Relaxed structures from a DFT study of a 4-layer stack of InSe in AbbA CaaC BccB CbbC stacking; sites lettered from the bottom, anions in capitals

They can include metastable forms, forms that only their symmetry keeps from distorting, and reference structures, such as a clean host or a free molecule. Many lattices were held, and may come from another functional.

A free-standing sheet (8 In and 8 Se atoms), relaxed in r2SCAN+rVV10:
16
Lattice="3.4685 -2.0026 0 3.4685 2.0026 0 0 0 45" pbc="T T F"
Se 0 0 7.122
In 2.312 0 8.402
In 2.312 0 11.19
Se 0 0 12.468
Se 4.625 0 15.587
In 0 0 16.866
In 0 0 19.654
Se 4.625 0 20.932
Se 2.312 0 24.044
In 4.625 0 25.323
In 4.625 0 28.111
Se 2.312 0 29.39
Se 4.625 0 32.554
In 2.312 0 33.833
In 2.312 0 36.621
Se 4.625 0 37.901

A free-standing sheet (8 In and 8 Se atoms), relaxed in rev-vdW-DF2:
16
Lattice="3.4942 -2.0174 0 3.4942 2.0174 0 0 0 46" pbc="T T F"
Se 0 0 7.659
In 2.329 0 8.958
In 2.329 0 11.762
Se 0 0 13.062
Se 4.659 0 16.072
In 0 0 17.374
In 0 0 20.178
Se 4.659 0 21.478
Se 2.329 0 24.484
In 4.659 0 25.785
In 4.659 0 28.59
Se 2.329 0 29.891
Se 4.659 0 32.974
In 2.329 0 34.276
In 2.329 0 37.08
Se 4.659 0 38.379

A free-standing sheet (8 In and 8 Se atoms), relaxed in optB86b-vdW:
16
Lattice="3.4831 -2.011 0 3.4831 2.011 0 0 0 46" pbc="T T F"
Se 0 0 7.652
In 2.322 0 8.956
In 2.322 0 11.754
Se 0 0 13.059
Se 4.644 0 16.07
In 0 0 17.376
In 0 0 20.175
Se 4.644 0 21.48
Se 2.322 0 24.486
In 4.644 0 25.792
In 4.644 0 28.591
Se 2.322 0 29.897
Se 4.644 0 32.973
In 2.322 0 34.279
In 2.322 0 37.078
Se 4.644 0 38.382

A free-standing sheet (8 In and 8 Se atoms), relaxed in LDA:
16
Lattice="3.422 -1.9757 0 3.422 1.9757 0 0 0 45" pbc="T T F"
Se 0 0 7.552
In 2.281 0 8.834
In 2.281 0 11.576
Se 0 0 12.861
Se 4.563 0 15.728
In 0 0 17.014
In 0 0 19.758
Se 4.563 0 21.043
Se 2.281 0 23.913
In 4.563 0 25.199
In 4.563 0 27.944
Se 2.281 0 29.23
Se 4.563 0 32.181
In 2.281 0 33.467
In 2.281 0 36.21
Se 4.563 0 37.491
